Relaxed structures from a DFT study of S substituting for Rh at the Σ3 (112)[1-10] symmetric tilt grain boundary in CsCl-type RhAl

They can include metastable forms and reference structures, such as a clean host or a free molecule. Learned potentials proposed many of the starting structures, and made any amorphous part.

A slab (Al96Rh95S), relaxed in r2SCAN with the first 24 atoms held:
192
Lattice="8.4246 5.159 0 -8.4246 5.159 0 0 0 41.01" pbc="T T F"
Rh -4.213 4.344 18.525
Rh 0 4.344 18.525
Rh 4.213 4.344 18.525
Rh 0 9.503 18.525
Al 0 1.785 18.557
Al -4.212 6.944 18.557
Al 0 6.944 18.557
Al 4.212 6.944 18.557
Rh -2.107 2.648 19.896
Rh 2.106 2.648 19.896
Al -6.319 5.22 19.896
Al -2.106 5.22 19.896
Al 2.106 5.22 19.896
Al 6.318 5.22 19.896
Rh -2.106 7.807 19.896
Rh 2.106 7.807 19.896
Al 0 1.784 21.236
Al -4.212 6.943 21.236
Al 0 6.943 21.236
Al 4.212 6.943 21.236
Rh -4.213 4.344 21.27
Rh 0 4.344 21.27
Rh 4.213 4.344 21.27
Rh 0 9.503 21.27
Al 0 3.42 6.514
Al -0.017 8.58 6.515
Rh -0.028 0.833 6.603
Al 4.205 3.464 6.59
Al -4.22 3.629 6.56
Rh 0.015 5.991 6.603
Rh -4.219 6.08 6.588
Al 2.082 1.674 7.531
Al -2.095 6.833 7.531
Al -2.129 1.649 7.558
Rh -6.325 4.213 7.644
Rh -2.115 4.214 7.644
Al 2.114 6.808 7.559
Rh 2.12 4.244 7.677
Rh 6.29 4.245 7.678
Al 4.205 5.182 8.762
Rh 4.205 7.699 8.847
Rh -0.011 2.57 8.927
Rh 4.205 2.58 8.938
Al -4.22 5.179 8.867
Al -0.01 5.154 8.867
Rh -0.004 7.729 8.927
Al -0.005 10.313 8.868
Al -2.122 3.441 10.037
Al 2.107 8.6 10.037
Al 2.1 3.441 10.052
Rh -6.326 6.023 10.098
Rh -2.112 6.023 10.097
Rh 2.114 6.022 10.097
Rh 6.296 6.023 10.096
Al -2.114 8.6 10.053
Al -0.013 1.723 11.297
Rh -4.218 4.306 11.304
Rh -0.004 4.307 11.306
Rh 4.206 4.308 11.304
Al -4.218 6.886 11.306
Al 0.001 6.882 11.297
Al 4.206 6.888 11.28
Rh -0.009 9.466 11.306
Rh -2.114 2.604 12.515
Rh 2.099 2.599 12.522
Al -6.324 5.176 12.503
Al -2.11 5.176 12.503
Al 2.104 5.175 12.502
Al 6.31 5.175 12.502
Rh -2.11 7.758 12.523
Rh 2.103 7.763 12.515
Rh -0.006 0.878 13.723
Al -4.217 3.465 13.721
Al -0.005 3.464 13.722
Al 4.208 3.467 13.717
Rh -4.217 6.039 13.727
Rh -0.002 6.037 13.723
Rh 4.208 6.039 13.719
Al -0.004 8.623 13.722
Al -2.11 1.745 14.947
Al 2.103 1.746 14.95
Rh -6.322 4.331 14.944
Rh -2.109 4.331 14.944
Rh 2.104 4.331 14.944
Rh 6.315 4.332 14.945
Al -2.109 6.905 14.95
Al 2.104 6.904 14.947
Rh -4.215 2.609 16.123
Rh -0.003 2.608 16.123
Rh 4.21 2.61 16.125
Rh -0.002 7.767 16.123
Al -0.003 0.035 16.169
Al -4.215 5.194 16.171
Al -0.002 5.194 16.169
Al 4.21 5.195 16.168
Al -2.107 3.477 17.414
Al 2.105 3.477 17.413
Rh -6.32 6.07 17.387
Rh -2.107 6.07 17.387
Rh 2.105 6.07 17.387
Rh 6.317 6.07 17.387
Al -2.107 8.636 17.413
Al 2.105 8.636 17.414
Al -2.107 3.475 22.377
Al 2.105 3.475 22.377
Rh -6.32 6.069 22.406
Rh -2.107 6.069 22.406
Rh 2.105 6.069 22.406
Rh 6.317 6.069 22.407
Al -2.107 8.634 22.377
Al 2.105 8.635 22.377
Al -0.003 0.033 23.624
Al -4.215 5.193 23.625
Al -0.002 5.192 23.624
Al 4.21 5.192 23.624
Rh -4.214 2.608 23.671
Rh -0.002 2.607 23.671
Rh 4.21 2.607 23.672
Rh -0.003 7.766 23.671
Al -2.11 1.741 24.841
Al 2.102 1.742 24.841
Al -2.11 6.901 24.841
Al 2.102 6.9 24.84
Rh -6.322 4.326 24.85
Rh -2.109 4.325 24.852
Rh 2.103 4.325 24.851
Rh 6.314 4.325 24.852
Rh -0.006 0.879 26.07
Al -4.217 3.463 26.073
Al -0.004 3.462 26.074
Al 4.208 3.464 26.076
Rh -4.217 6.037 26.072
Rh -0.005 6.037 26.071
Rh 4.207 6.037 26.07
Al -0.005 8.623 26.073
Rh -2.112 2.593 27.283
Rh 2.101 2.594 27.281
Al -6.326 5.174 27.281
Al -2.113 5.173 27.279
Al 2.101 5.173 27.281
Al 6.311 5.174 27.284
Rh -2.112 7.753 27.282
Rh 2.099 7.752 27.278
Al -0.006 1.73 28.51
Rh -4.221 4.313 28.49
Rh -0.007 4.315 28.489
Rh 4.207 4.317 28.493
Al -4.22 6.889 28.509
Al -0.006 6.89 28.506
Al 4.206 6.885 28.505
Rh -0.01 9.477 28.486
Al -2.112 3.44 29.713
Al 2.1 3.44 29.714
Rh -6.327 6.018 29.703
Rh -2.114 6.02 29.695
Rh 2.101 6.019 29.701
Rh 6.31 6.019 29.712
Al -2.116 8.602 29.724
Al 2.096 8.597 29.708
Rh -0.003 2.583 30.908
Rh 4.205 2.584 30.909
Rh -0.01 7.746 30.901
Rh 4.202 7.733 30.906
Al -4.216 5.161 30.963
Al -0.002 5.162 30.962
Al 4.205 5.162 30.993
Al 8.406 5.158 30.963
Al 2.101 1.716 32.148
Rh -6.334 4.288 32.082
Rh -2.1 4.282 32.083
Rh 2.107 4.292 32.094
Rh 6.296 4.292 32.122
Al -2.114 6.862 32.136
Al -2.132 1.705 32.164
Al 2.099 6.87 32.154
Rh -0.032 0.799 33.332
Rh -4.226 5.944 33.348
Rh -0.002 5.946 33.343
Al -4.258 3.436 33.401
Rh 4.169 5.967 33.438
Al -0.027 3.397 33.496
Al 4.212 3.383 33.488
Al -0.01 8.544 33.465
Rh -2.206 2.626 34.416
Rh 2.093 2.562 34.415
Rh -2.106 7.649 34.406
Rh 2.074 7.737 34.422
Al -2.112 5.115 34.522
Al 2.034 5.118 34.497
Al -6.348 5.154 34.486
Al 6.42 4.996 34.576
S 5.147 6.274 35.854

A slab (Al96Rh95S), relaxed in r2SCAN with the first 24 atoms held:
192
Lattice="8.4246 5.159 0 -8.4246 5.159 0 0 0 41.01" pbc="T T F"
Rh -4.213 4.344 18.525
Rh 0 4.344 18.525
Rh 4.213 4.344 18.525
Rh 0 9.503 18.525
Al 0 1.785 18.557
Al -4.212 6.944 18.557
Al 0 6.944 18.557
Al 4.212 6.944 18.557
Rh -2.107 2.648 19.896
Rh 2.106 2.648 19.896
Al -6.319 5.22 19.896
Al -2.106 5.22 19.896
Al 2.106 5.22 19.896
Al 6.318 5.22 19.896
Rh -2.106 7.807 19.896
Rh 2.106 7.807 19.896
Al 0 1.784 21.236
Al -4.212 6.943 21.236
Al 0 6.943 21.236
Al 4.212 6.943 21.236
Rh -4.213 4.344 21.27
Rh 0 4.344 21.27
Rh 4.213 4.344 21.27
Rh 0 9.503 21.27
Al -4.217 3.42 6.513
Al -0.005 3.42 6.513
Al 4.208 3.42 6.513
Al -0.005 8.579 6.513
Rh -0.005 0.83 6.588
Rh -4.217 5.989 6.588
Rh -0.005 5.989 6.588
Rh 4.208 5.989 6.588
Al -2.112 1.672 7.527
Al 2.101 1.672 7.527
Al -2.112 6.831 7.527
Al 2.101 6.831 7.527
Rh -6.323 4.228 7.652
Rh -2.111 4.228 7.652
Rh 2.101 4.228 7.652
Rh 6.314 4.228 7.652
Rh -0.007 2.566 8.916
Al -4.219 5.151 8.858
Al -0.006 5.151 8.858
Al 4.206 5.151 8.858
Rh -4.219 7.725 8.916
Rh -0.007 7.725 8.916
Rh 4.206 7.725 8.916
Al -0.006 10.31 8.858
Al -2.113 3.438 10.039
Al 2.1 3.438 10.039
Al -2.113 8.597 10.039
Al 2.1 8.597 10.039
Rh -6.325 6.021 10.101
Rh -2.112 6.021 10.101
Rh 2.1 6.021 10.101
Rh 6.312 6.021 10.101
Al -0.006 1.72 11.295
Rh -4.218 4.299 11.305
Rh -0.006 4.299 11.305
Rh 4.206 4.299 11.305
Al -4.218 6.879 11.295
Al -0.006 6.879 11.295
Al 4.207 6.879 11.295
Rh -0.006 9.458 11.305
Rh -2.112 2.598 12.523
Rh 2.101 2.598 12.522
Al -6.323 5.17 12.501
Al -2.111 5.17 12.501
Al 2.101 5.17 12.501
Al 6.314 5.17 12.501
Rh -2.112 7.757 12.522
Rh 2.101 7.757 12.522
Rh -0.004 0.872 13.722
Al -4.216 3.46 13.721
Al -0.004 3.459 13.721
Al 4.208 3.46 13.721
Rh -4.216 6.031 13.722
Rh -0.004 6.031 13.722
Rh 4.208 6.031 13.722
Al -0.004 8.618 13.721
Al -2.109 1.742 14.948
Al 2.103 1.742 14.948
Rh -6.322 4.328 14.946
Rh -2.109 4.328 14.946
Rh 2.103 4.328 14.946
Rh 6.315 4.328 14.946
Al -2.109 6.901 14.948
Al 2.103 6.901 14.948
Rh -4.214 2.606 16.123
Rh -0.002 2.606 16.123
Rh 4.21 2.606 16.123
Rh -0.002 7.765 16.123
Al -0.002 0.032 16.169
Al -4.215 5.191 16.169
Al -0.002 5.191 16.169
Al 4.21 5.191 16.169
Al -2.107 3.476 17.414
Al 2.105 3.475 17.414
Rh -6.32 6.068 17.387
Rh -2.107 6.069 17.388
Rh 2.105 6.069 17.387
Rh 6.317 6.069 17.387
Al -2.107 8.634 17.414
Al 2.105 8.634 17.414
Al -2.107 3.475 22.378
Al 2.105 3.475 22.377
Rh -6.32 6.069 22.407
Rh -2.107 6.069 22.406
Rh 2.104 6.068 22.406
Rh 6.317 6.069 22.406
Al -2.107 8.634 22.377
Al 2.105 8.634 22.378
Al -0.002 0.032 23.625
Al -4.215 5.192 23.624
Al -0.003 5.191 23.625
Al 4.209 5.193 23.624
Rh -4.215 2.609 23.67
Rh -0.002 2.606 23.672
Rh 4.21 2.608 23.67
Rh -0.002 7.765 23.672
Al -2.109 1.741 24.841
Al 2.103 1.74 24.841
Al -2.11 6.899 24.841
Al 2.102 6.9 24.84
Rh -6.321 4.325 24.852
Rh -2.109 4.325 24.852
Rh 2.102 4.324 24.851
Rh 6.316 4.324 24.852
Rh -0.003 0.875 26.072
Al -4.216 3.463 26.078
Al -0.005 3.46 26.076
Al 4.208 3.463 26.072
Rh -4.216 6.037 26.068
Rh -0.006 6.035 26.072
Rh 4.207 6.041 26.064
Al -0.004 8.62 26.075
Rh -2.108 2.59 27.28
Rh 2.1 2.59 27.282
Al -6.32 5.17 27.286
Al -2.115 5.17 27.286
Al 2.099 5.173 27.28
Al 6.314 5.174 27.28
Rh -2.111 7.748 27.282
Rh 2.097 7.749 27.28
Al -0.001 1.722 28.51
Rh -4.219 4.311 28.489
Rh -0.009 4.313 28.491
Rh 4.206 4.323 28.474
Al -4.219 6.884 28.506
Al -0.012 6.881 28.51
Al 4.206 6.889 28.505
Rh -0.005 9.472 28.492
Al -2.114 3.434 29.716
Al 2.103 3.438 29.707
Rh -6.313 6.009 29.708
Rh -2.126 6.01 29.708
Rh 2.097 6.016 29.703
Rh 6.313 6.016 29.705
Al -2.118 8.596 29.708
Al 2.099 8.593 29.716
Rh -4.221 2.584 30.903
Rh 0.006 2.567 30.896
Rh 4.203 2.589 30.9
Rh -0.023 7.726 30.896
Al -0.011 5.149 30.973
Al -4.22 5.184 31.046
Al 4.204 5.163 30.954
Al -0.005 10.308 30.974
Al 2.129 1.699 32.145
Rh -6.32 4.287 32.093
Rh -2.121 4.287 32.091
Rh 2.089 4.274 32.093
Rh 6.317 4.275 32.095
Al -2.148 6.857 32.146
Al -2.087 1.703 32.156
Al 2.069 6.862 32.156
Rh 4.201 5.924 33.332
Rh 0.021 0.771 33.359
Al -4.219 3.336 33.396
Al 4.202 3.365 33.433
Rh -0.038 5.933 33.358
Al -0.013 3.381 33.486
Al -0.007 8.539 33.487
Rh 2.128 2.546 34.413
Rh -2.14 2.6 34.412
Al -6.159 5.168 34.449
Al -2.278 5.165 34.45
Rh -2.153 7.701 34.414
Rh 2.124 7.762 34.413
Al 2.103 5.17 34.478
Al 6.299 5.167 34.479
S -4.225 6.577 35.301
